Relaxed structures from a DFT study of interstitial Ar at the extrinsic stacking fault on (111) in Si (Fd-3m)

They can include metastable forms, forms that only their symmetry keeps from distorting, and reference structures, such as a clean host or a free molecule. Many lattices were held, and may come from another functional. Learned potentials proposed many of the starting structures, and made any amorphous part.

A periodic cell with the fault and a point defect at one site (1 Ar and 240 Si atoms), relaxed in r2SCAN:
241
Lattice="11.54 -6.6626 0 0 13.3252 0 0 0 31.4439" pbc="T T T"
Si 5.771 -3.33 2.337
Si 9.619 -3.332 2.338
Si 0.001 0.001 2.337
Si 3.846 0.001 2.337
Si 7.694 0 2.337
Si 1.924 3.331 2.337
Si 5.769 3.331 2.339
Si 9.617 3.332 2.337
Si 0.001 6.663 2.337
Si 3.847 6.663 2.337
Si 7.694 6.663 2.337
Si 1.924 9.997 2.338
Si 7.695 -4.441 3.118
Si 1.924 -1.108 3.122
Si 5.769 -1.109 3.117
Si 9.618 -1.11 3.118
Si 0.002 2.221 3.122
Si 3.846 2.221 3.122
Si 7.693 2.222 3.118
Si 1.924 5.552 3.117
Si 5.77 5.552 3.118
Si 9.618 5.554 3.117
Si 0.001 8.885 3.118
Si 3.847 8.885 3.118
Si 7.695 -4.441 5.469
Si 1.924 -1.109 5.475
Si 5.768 -1.109 5.468
Si 9.617 -1.112 5.469
Si 0.002 2.22 5.475
Si 3.846 2.22 5.475
Si 7.693 2.221 5.469
Si 1.924 5.55 5.468
Si 5.77 5.551 5.469
Si 9.619 5.553 5.468
Si 0.001 8.884 5.469
Si 3.846 8.884 5.469
Si 7.691 -2.219 6.247
Si 9.617 1.11 6.245
Si 7.697 4.443 6.247
Si 1.924 7.77 6.247
Si 5.771 7.773 6.245
Si 9.617 -5.552 6.253
Si 3.847 -2.221 6.253
Si 1.924 1.11 6.262
Si 5.77 1.11 6.253
Si 0.001 4.442 6.254
Si 3.847 4.442 6.254
Si 0.001 11.105 6.253
Si 9.616 -5.552 8.606
Si 7.689 -2.218 8.597
Si 1.924 1.11 8.618
Si 5.771 1.11 8.606
Si 9.617 1.11 8.593
Si -0.001 4.441 8.606
Si 3.848 4.441 8.606
Si 7.699 4.444 8.597
Si 1.924 7.766 8.597
Si 5.77 7.772 8.593
Si 0.001 11.102 8.606
Si 3.847 11.102 8.606
Si 9.609 -3.327 9.377
Si 3.851 -0.003 9.394
Si 7.698 0.001 9.381
Si 11.537 0.002 9.381
Si 1.924 3.335 9.395
Si 5.779 3.335 9.377
Si 9.617 3.326 9.381
Si 3.851 6.664 9.381
Si 7.69 6.664 9.381
Si 11.537 6.66 9.395
Si 1.924 9.983 9.377
Si 5.771 9.989 9.38
Si 9.605 -3.325 11.724
Si 3.854 -0.006 11.747
Si 7.704 0.001 11.731
Si 11.534 0.007 11.731
Si 1.924 3.338 11.748
Si 5.783 3.337 11.724
Si 9.614 3.32 11.731
Si 3.854 6.669 11.731
Si 7.684 6.663 11.731
Si 11.533 6.657 11.748
Si 1.924 9.978 11.724
Si 5.774 9.983 11.731
Si 11.522 -4.432 12.501
Si 5.792 -1.124 12.506
Si 9.621 -1.11 12.531
Si 3.867 2.231 12.5
Si 7.693 2.217 12.531
Si 11.538 2.222 12.531
Si 9.596 5.539 12.506
Si 1.924 5.575 12.506
Si 5.767 5.552 12.531
Si 3.85 8.885 12.531
Si 7.695 8.879 12.531
Si 1.924 12.192 12.501
Si 11.475 -4.405 14.858
Si 5.885 -1.177 14.868
Si 9.632 -1.102 14.908
Si 7.696 2.204 14.908
Si 11.526 2.227 14.908
Si 3.914 2.258 14.858
Si 9.505 5.486 14.868
Si 5.758 5.56 14.908
Si 1.924 5.682 14.868
Si 3.863 8.89 14.908
Si 7.694 8.866 14.908
Si 1.925 12.138 14.858
Si 4.002 -0.091 15.645
Si 1.924 3.508 15.645
Si 11.387 6.572 15.646
Si 9.589 -3.315 15.699
Si 7.725 -0.002 15.707
Si 11.527 0.026 15.707
Si 5.8 3.347 15.699
Si 9.601 3.305 15.707
Si 3.862 6.689 15.707
Si 7.664 6.66 15.707
Si 1.925 9.959 15.699
Si 5.788 9.967 15.707
Ar 1.925 1.11 16.496
Si 5.788 -3.342 18.062
Si 9.628 -3.337 18.061
Si 3.921 -0.043 18.119
Si 7.713 -0.01 18.062
Si 5.762 3.326 18.061
Si 9.601 3.32 18.062
Si 1.925 3.415 18.119
Si 11.468 6.62 18.119
Si 0.001 6.682 18.062
Si 3.849 6.682 18.062
Si 7.677 6.653 18.062
Si 1.925 10.005 18.061
Si 7.705 -2.227 18.852
Si 11.526 -2.187 18.875
Si 5.809 1.106 18.875
Si 9.618 1.11 18.854
Si 7.684 4.435 18.852
Si 11.519 4.411 18.875
Si 3.863 4.476 18.875
Si 1.925 7.785 18.852
Si 5.771 7.773 18.854
Si 9.58 7.769 18.875
Si 3.87 11.073 18.875
Si 1.925 1.11 19.042
Si 9.609 -5.547 21.247
Si 7.693 -2.219 21.228
Si 11.533 -2.214 21.247
Si 5.78 1.115 21.247
Si 9.618 1.111 21.23
Si 3.856 4.448 21.247
Si 7.696 4.443 21.228
Si 1.924 7.772 21.229
Si 5.771 7.774 21.23
Si 0 11.095 21.247
Si 3.849 11.095 21.247
Si 1.924 1.111 21.366
Si 5.776 -3.333 22.026
Si 9.612 -3.327 22.03
Si 7.699 -0.001 22.026
Si 5.777 3.336 22.03
Si 9.614 3.329 22.026
Si 0.001 6.669 22.026
Si 3.848 6.669 22.026
Si 7.69 6.661 22.026
Si 1.925 9.988 22.03
Si 3.869 -0.011 22.051
Si 1.925 3.356 22.051
Si 11.521 6.652 22.051
Si 5.774 -3.332 24.378
Si 9.615 -3.329 24.38
Si 3.86 -0.006 24.396
Si 7.697 -0.001 24.378
Si 1.924 3.347 24.396
Si 5.772 3.334 24.38
Si 9.614 3.331 24.378
Si 0.001 6.668 24.378
Si 3.847 6.668 24.378
Si 7.691 6.662 24.378
Si 11.529 6.657 24.396
Si 1.924 9.993 24.381
Si 7.695 -4.443 25.161
Si 1.924 -1.111 25.161
Si 5.781 -1.115 25.17
Si 9.62 -1.108 25.161
Si -0.001 2.223 25.161
Si 3.849 2.223 25.161
Si 7.693 2.22 25.161
Si 11.539 2.224 25.161
Si 9.608 5.548 25.17
Si 1.924 5.565 25.17
Si 5.768 5.554 25.161
Si 3.849 8.887 25.161
Si 7.694 -4.441 27.514
Si 1.924 -1.11 27.513
Si 5.776 -1.112 27.52
Si 9.619 -1.108 27.514
Si 0 2.223 27.513
Si 3.848 2.223 27.513
Si 7.693 2.221 27.514
Si 1.924 5.56 27.52
Si 5.769 5.554 27.514
Si 9.612 5.551 27.52
Si 0 8.886 27.514
Si 3.848 8.886 27.514
Si 9.617 -5.551 28.296
Si 3.848 -2.219 28.296
Si 7.698 -2.222 28.299
Si 1.924 1.112 28.292
Si 5.771 1.111 28.296
Si 9.617 1.112 28.296
Si 0.001 4.444 28.296
Si 3.847 4.444 28.296
Si 7.69 4.441 28.299
Si 1.924 7.779 28.299
Si 5.771 7.775 28.296
Si 0 11.106 28.296
Si 9.617 -5.551 30.648
Si 3.847 -2.219 30.648
Si 1.924 1.112 30.645
Si 5.77 1.111 30.648
Si 9.617 1.112 30.648
Si 0.001 4.443 30.648
Si 3.847 4.443 30.648
Si 5.77 7.774 30.648
Si 0 11.106 30.648
Si 7.696 -2.221 30.65
Si 7.691 4.442 30.65
Si 1.924 7.777 30.65
Si 5.771 -3.33 31.429
Si 9.619 -3.331 31.431
Si 0.001 0.002 31.429
Si 3.846 0.002 31.429
Si 7.694 0.001 31.429
Si 1.924 3.332 31.429
Si 5.769 3.332 31.431
Si 9.617 3.333 31.429
Si 0.001 6.664 31.43
Si 3.847 6.664 31.429
Si 7.694 6.664 31.429
Si 1.924 9.997 31.431

A periodic cell with the fault and a point defect at one site (1 Ar and 240 Si atoms), relaxed in r2SCAN:
241
Lattice="11.54 -6.6626 0 0 13.3252 0 0 0 31.4439" pbc="T T T"
Si 5.771 -3.329 2.336
Si 9.617 -3.33 2.336
Si 0 0.002 2.334
Si 3.847 0.003 2.337
Si 7.693 0.002 2.334
Si 1.925 3.333 2.337
Si 5.769 3.333 2.337
Si 9.617 3.333 2.336
Si 0.001 6.665 2.336
Si 3.847 6.664 2.334
Si 7.693 6.665 2.336
Si 1.923 9.996 2.336
Si 7.694 -4.44 3.118
Si 1.924 -1.108 3.118
Si 5.77 -1.108 3.118
Si 9.617 -1.109 3.117
Si 0.001 2.222 3.118
Si 3.847 2.223 3.122
Si 7.693 2.223 3.118
Si 1.924 5.554 3.118
Si 5.77 5.554 3.118
Si 9.617 5.554 3.117
Si 0 8.885 3.118
Si 3.847 8.886 3.117
Si 7.694 -4.44 5.471
Si 1.924 -1.108 5.471
Si 5.77 -1.108 5.471
Si 9.618 -1.109 5.47
Si 0.001 2.223 5.471
Si 3.847 2.223 5.474
Si 7.693 2.223 5.471
Si 1.924 5.554 5.471
Si 5.77 5.554 5.471
Si 9.616 5.554 5.47
Si 0.001 8.886 5.471
Si 3.847 8.886 5.47
Si 9.617 -5.551 6.252
Si 3.847 -2.218 6.254
Si 7.694 -2.218 6.252
Si 1.924 1.112 6.256
Si 5.771 1.112 6.256
Si 9.617 1.112 6.252
Si 0.001 4.444 6.254
Si 3.847 4.444 6.256
Si 7.693 4.444 6.254
Si 1.925 7.775 6.252
Si 5.77 7.775 6.252
Si 0 11.107 6.252
Si 9.617 -5.552 8.604
Si 3.847 -2.218 8.607
Si 7.695 -2.219 8.604
Si 1.924 1.112 8.609
Si 5.771 1.112 8.609
Si 9.617 1.111 8.604
Si 0.002 4.443 8.607
Si 3.847 4.444 8.609
Si 7.693 4.443 8.607
Si 1.925 7.775 8.604
Si 5.77 7.775 8.604
Si 0 11.107 8.604
Si 5.772 -3.329 9.386
Si 9.617 -3.331 9.386
Si 0 0.001 9.389
Si 3.847 0.002 9.393
Si 7.695 0.001 9.389
Si 1.925 3.332 9.393
Si 5.77 3.332 9.393
Si 9.618 3.331 9.386
Si 0.002 6.665 9.386
Si 3.847 6.665 9.39
Si 7.693 6.665 9.386
Si 1.922 9.996 9.386
Si 5.773 -3.329 11.736
Si 9.617 -3.334 11.736
Si 3.847 0.002 11.745
Si 7.697 -0.001 11.741
Si 1.925 3.331 11.745
Si 5.769 3.331 11.745
Si 9.617 3.328 11.736
Si 0.003 6.665 11.736
Si 3.847 6.667 11.741
Si 7.69 6.665 11.736
Si 11.537 6.661 11.741
Si 1.92 9.996 11.736
Si 7.694 -4.441 12.528
Si 11.539 -4.443 12.526
Si 1.921 -1.111 12.526
Si 5.773 -1.111 12.526
Si 9.625 -1.114 12.518
Si 3.847 2.221 12.538
Si 7.695 2.22 12.526
Si 9.609 5.548 12.518
Si 1.924 5.555 12.526
Si 5.77 5.555 12.526
Si 0 8.884 12.528
Si 3.847 8.893 12.518
Si 7.693 -4.443 14.902
Si 11.535 -4.446 14.898
Si 5.775 -1.114 14.898
Si 9.632 -1.12 14.886
Si 3.846 2.22 14.914
Si 7.697 2.217 14.898
Si 9.601 5.542 14.886
Si 1.923 5.557 14.898
Si 5.769 5.556 14.898
Si 0 8.883 14.902
Si 3.846 8.901 14.886
Si 1.918 12.211 14.898
Si 5.772 -3.331 15.692
Si 9.616 -3.335 15.692
Si 3.846 -0.011 15.686
Si 7.713 -0.013 15.66
Si 1.915 3.335 15.686
Si 5.778 3.335 15.686
Si 9.616 3.327 15.692
Si 11.519 6.65 15.66
Si 0.003 6.663 15.692
Si 3.846 6.684 15.66
Si 7.69 6.663 15.692
Si 1.92 9.995 15.692
Si 5.778 -3.324 18.046
Si 9.619 -3.345 18.046
Si 3.845 -0.032 18.031
Si 7.774 -0.049 17.999
Si 1.897 3.343 18.031
Si 5.794 3.343 18.032
Si 9.612 3.318 18.046
Si 11.457 6.613 17.999
Si 0.012 6.664 18.046
Si 7.681 6.664 18.046
Si 3.846 6.754 18
Si 1.914 10.001 18.046
Si 7.708 -2.238 18.838
Si 11.527 -2.216 18.837
Si 1.8 1.037 18.796
Si 5.89 1.038 18.796
Si 9.636 1.103 18.838
Si 7.704 4.446 18.837
Si 11.524 4.424 18.838
Si 3.845 4.579 18.796
Si 1.917 7.792 18.838
Si 5.775 7.792 18.838
Si 9.595 7.766 18.838
Si 3.846 11.088 18.837
Ar 3.844 2.217 20.026
Si 7.708 -2.237 21.215
Si 11.528 -2.216 21.215
Si 9.637 1.103 21.215
Si 7.704 4.446 21.215
Si 11.524 4.425 21.215
Si 1.917 7.792 21.215
Si 5.775 7.792 21.215
Si 9.595 7.766 21.215
Si 3.846 11.089 21.216
Si 1.8 1.038 21.259
Si 5.89 1.038 21.258
Si 3.845 4.58 21.258
Si 5.778 -3.324 22.007
Si 9.619 -3.345 22.007
Si 3.846 -0.031 22.023
Si 1.897 3.344 22.023
Si 5.794 3.344 22.022
Si 9.612 3.318 22.007
Si 0.012 6.664 22.007
Si 7.681 6.664 22.007
Si 1.914 10.001 22.007
Si 7.774 -0.048 22.055
Si 11.457 6.614 22.056
Si 3.846 6.755 22.055
Si 5.772 -3.33 24.364
Si 9.616 -3.335 24.363
Si 3.846 -0.01 24.37
Si 7.713 -0.012 24.397
Si 1.915 3.335 24.37
Si 5.777 3.335 24.37
Si 9.616 3.327 24.363
Si 0.002 6.663 24.364
Si 3.846 6.685 24.397
Si 7.69 6.663 24.363
Si 11.519 6.65 24.398
Si 1.92 9.995 24.364
Si 7.693 -4.442 25.149
Si 3.846 2.22 25.139
Si 0 8.883 25.149
Si 11.535 -4.445 25.155
Si 5.774 -1.113 25.155
Si 9.632 -1.12 25.166
Si 7.697 2.218 25.154
Si 9.6 5.542 25.166
Si 1.923 5.557 25.155
Si 5.77 5.556 25.155
Si 3.846 8.901 25.166
Si 1.919 12.212 25.155
Si 7.693 -4.441 27.504
Si 11.538 -4.443 27.508
Si 5.772 -1.111 27.508
Si 9.626 -1.115 27.516
Si 3.847 2.221 27.495
Si 7.695 2.22 27.508
Si 9.608 5.547 27.516
Si 1.924 5.555 27.508
Si 5.77 5.555 27.508
Si 0 8.884 27.504
Si 3.847 8.894 27.516
Si 1.921 12.214 27.508
Si 3.847 -2.214 28.297
Si 7.696 -2.221 28.29
Si 1.924 1.112 28.286
Si 5.769 1.112 28.286
Si 9.619 1.109 28.29
Si 0.006 4.439 28.297
Si 3.847 4.441 28.286
Si 7.688 4.439 28.297
Si 11.538 4.441 28.29
Si 1.924 7.776 28.29
Si 5.77 7.776 28.29
Si 9.614 7.772 28.29
Si 9.616 -5.551 30.643
Si 3.847 -2.216 30.648
Si 7.694 -2.22 30.643
Si 1.924 1.112 30.64
Si 5.77 1.112 30.64
Si 9.618 1.111 30.643
Si 0.003 4.441 30.648
Si 3.847 4.442 30.641
Si 7.691 4.441 30.648
Si 1.923 7.775 30.643
Si 5.77 7.775 30.643
Si -0.001 11.105 30.643
Si 5.771 -3.329 31.427
Si 9.618 -3.331 31.427
Si 0.001 0.001 31.424
Si 3.847 0.004 31.428
Si 7.693 0.002 31.424
Si 1.926 3.331 31.428
Si 5.768 3.331 31.428
Si 9.617 3.332 31.427
Si 0.001 6.664 31.427
Si 3.847 6.664 31.425
Si 7.693 6.664 31.427
Si 1.923 9.996 31.427

A periodic cell with the fault and a point defect at one site (1 Ar and 240 Si atoms), relaxed in r2SCAN:
241
Lattice="11.54 -6.6626 0 0 13.3252 0 0 0 31.4439" pbc="T T T"
Ar 1.926 1.113 1.545
Si 9.588 -3.314 2.347
Si 7.722 -0.001 2.34
Si 11.528 0.026 2.34
Si 5.799 3.348 2.348
Si 9.601 3.308 2.34
Si 3.86 6.689 2.34
Si 7.665 6.661 2.34
Si 1.924 9.961 2.347
Si 5.787 9.97 2.34
Si 3.999 -0.087 2.404
Si 1.924 3.507 2.404
Si 11.39 6.576 2.403
Si 9.63 -1.101 3.134
Si 7.695 2.206 3.134
Si 11.527 2.228 3.134
Si 5.758 5.561 3.134
Si 3.861 8.891 3.134
Si 7.693 8.868 3.134
Si 11.475 -4.403 3.187
Si 5.88 -1.174 3.18
Si 3.913 2.26 3.188
Si 9.508 5.489 3.179
Si 1.924 5.68 3.18
Si 1.925 12.14 3.187
Si 11.522 -4.43 5.524
Si 5.792 -1.122 5.525
Si 9.619 -1.107 5.493
Si 3.866 2.232 5.525
Si 7.695 2.219 5.493
Si 11.538 2.222 5.493
Si 9.596 5.541 5.525
Si 1.924 5.578 5.525
Si 5.769 5.555 5.493
Si 3.85 8.885 5.493
Si 7.693 8.881 5.493
Si 1.924 12.194 5.524
Si 3.858 -2.227 6.292
Si 7.71 -2.229 6.298
Si 1.924 1.111 6.267
Si 5.782 1.105 6.293
Si 9.617 1.111 6.279
Si 7.678 4.433 6.298
Si 11.53 4.436 6.292
Si 0 4.455 6.292
Si 3.848 4.455 6.293
Si 1.924 7.792 6.298
Si 5.771 7.774 6.279
Si 9.606 7.768 6.292
Si 3.853 -2.223 8.643
Si 7.703 -2.226 8.647
Si 1.924 1.111 8.624
Si 5.776 1.107 8.643
Si 9.617 1.111 8.635
Si 0.001 4.449 8.643
Si 3.846 4.449 8.643
Si 7.684 4.437 8.647
Si 11.534 4.44 8.643
Si 1.924 7.785 8.647
Si 5.77 7.774 8.635
Si 9.611 7.769 8.643
Si 5.776 -3.333 9.422
Si 9.623 -3.334 9.425
Si 0.001 0.001 9.415
Si 3.846 0.001 9.415
Si 7.699 -0.002 9.423
Si 1.924 3.331 9.415
Si 5.764 3.329 9.425
Si 9.612 3.329 9.422
Si 0.001 6.669 9.422
Si 3.847 6.669 9.422
Si 7.689 6.66 9.422
Si 1.924 10.002 9.425
Si 5.772 -3.332 11.772
Si 9.619 -3.332 11.773
Si 0.001 0.001 11.766
Si 3.846 0.001 11.766
Si 7.695 0 11.772
Si 1.923 3.331 11.766
Si 5.767 3.33 11.773
Si 9.614 3.331 11.771
Si 0 6.666 11.771
Si 3.847 6.666 11.771
Si 7.691 6.662 11.771
Si 1.923 9.998 11.773
Si 7.695 -4.442 12.556
Si 1.923 -1.107 12.555
Si 5.77 -1.11 12.552
Si 9.618 -1.11 12.556
Si 0.002 2.22 12.555
Si 3.845 2.22 12.555
Si 7.692 2.221 12.556
Si 1.923 5.553 12.552
Si 5.769 5.552 12.556
Si 9.617 5.553 12.552
Si 0 8.886 12.556
Si 3.847 8.886 12.556
Si 7.694 -4.441 14.926
Si 1.923 -1.109 14.925
Si 5.769 -1.109 14.924
Si 9.617 -1.11 14.925
Si 0.001 2.221 14.925
Si 3.846 2.221 14.926
Si 7.693 2.222 14.926
Si 1.923 5.552 14.923
Si 5.77 5.553 14.925
Si 9.617 5.553 14.924
Si 0 8.885 14.925
Si 3.847 8.885 14.925
Si 5.77 -3.33 15.708
Si 9.617 -3.331 15.709
Si 0 0.001 15.71
Si 3.846 0.001 15.71
Si 7.693 0.001 15.708
Si 1.923 3.332 15.71
Si 5.769 3.332 15.709
Si 9.617 3.332 15.708
Si 0 6.663 15.708
Si 3.846 6.663 15.708
Si 7.693 6.663 15.708
Si 1.923 9.995 15.709
Si 5.77 -3.33 18.056
Si 9.617 -3.33 18.057
Si 0 0.001 18.058
Si 3.847 0.001 18.058
Si 7.693 0.002 18.056
Si 1.923 3.332 18.058
Si 5.77 3.332 18.057
Si 9.617 3.332 18.056
Si 0 6.663 18.056
Si 3.847 6.663 18.056
Si 7.694 6.664 18.056
Si 1.924 9.995 18.057
Si 9.617 -5.551 18.84
Si 3.847 -2.22 18.84
Si 7.692 -2.219 18.838
Si 1.923 1.111 18.843
Si 5.77 1.111 18.84
Si 9.617 1.111 18.84
Si 0 4.443 18.84
Si 3.847 4.443 18.84
Si 7.695 4.443 18.838
Si 1.923 7.772 18.838
Si 5.77 7.774 18.84
Si 0 11.105 18.84
Si 9.617 -5.551 21.21
Si 3.846 -2.221 21.21
Si 7.69 -2.218 21.207
Si 1.924 1.111 21.215
Si 5.77 1.112 21.21
Si 9.617 1.111 21.212
Si -0.001 4.442 21.21
Si 3.848 4.442 21.21
Si 7.697 4.445 21.207
Si 1.923 7.769 21.207
Si 5.77 7.774 21.212
Si 0.001 11.105 21.21
Si 5.769 -3.33 21.996
Si 9.612 -3.328 21.989
Si -0.001 0 21.997
Si 3.848 0 21.998
Si 7.693 0.002 21.996
Si 1.924 3.334 21.998
Si 5.775 3.335 21.989
Si 9.618 3.333 21.996
Si 0 6.662 21.996
Si 3.847 6.662 21.996
Si 7.695 6.665 21.996
Si 1.924 9.989 21.989
Si 5.767 -3.33 24.347
Si 9.607 -3.325 24.336
Si 3.849 -0.001 24.348
Si 7.691 0.003 24.347
Si 1.923 3.334 24.348
Si 5.78 3.338 24.337
Si 9.62 3.332 24.347
Si -0.001 6.66 24.347
Si 3.848 6.66 24.346
Si 7.696 6.665 24.347
Si 11.538 6.662 24.348
Si 1.923 9.983 24.336
Si 7.689 -4.439 25.128
Si 11.527 -4.434 25.111
Si 5.772 -1.111 25.133
Si 9.612 -1.107 25.127
Si 3.86 2.229 25.111
Si 7.698 2.224 25.128
Si 1.924 5.554 25.133
Si 5.775 5.555 25.128
Si 9.616 5.552 25.133
Si 0 8.879 25.128
Si 3.847 8.879 25.127
Si 1.923 12.2 25.111
Si 7.687 -4.438 27.481
Si 11.519 -4.429 27.457
Si 5.773 -1.112 27.488
Si 9.61 -1.107 27.481
Si 3.868 2.234 27.457
Si 7.7 2.225 27.481
Si 1.924 5.555 27.488
Si 5.777 5.556 27.481
Si 9.614 5.551 27.488
Si 0 8.876 27.481
Si 3.847 8.876 27.48
Si 1.923 12.19 27.457
Si 1.923 1.111 28.136
Si 7.695 -2.221 28.277
Si 11.533 -2.213 28.26
Si 5.78 1.114 28.26
Si 9.617 1.111 28.275
Si 3.855 4.45 28.26
Si 7.693 4.441 28.278
Si 11.538 4.432 28.26
Si 1.924 7.775 28.277
Si 5.77 7.773 28.275
Si 9.607 7.776 28.261
Si 3.85 11.094 28.26
Si 1.923 1.11 30.445
Si 7.704 -2.227 30.636
Si 11.524 -2.188 30.613
Si 5.806 1.109 30.613
Si 9.617 1.111 30.635
Si 7.683 4.436 30.636
Si 11.521 4.412 30.613
Si 3.863 4.474 30.613
Si 1.924 7.786 30.636
Si 5.771 7.773 30.635
Si 9.582 7.771 30.613
Si 3.867 11.074 30.613
Si 5.786 -3.341 31.424
Si 9.626 -3.336 31.427
Si 3.918 -0.041 31.365
Si 7.71 -0.008 31.424
Si 5.762 3.326 31.427
Si 9.602 3.322 31.424
Si 1.924 3.413 31.365
Si 11.471 6.623 31.365
Si 0 6.681 31.424
Si 3.848 6.681 31.424
Si 7.678 6.654 31.424
Si 1.924 10.005 31.427
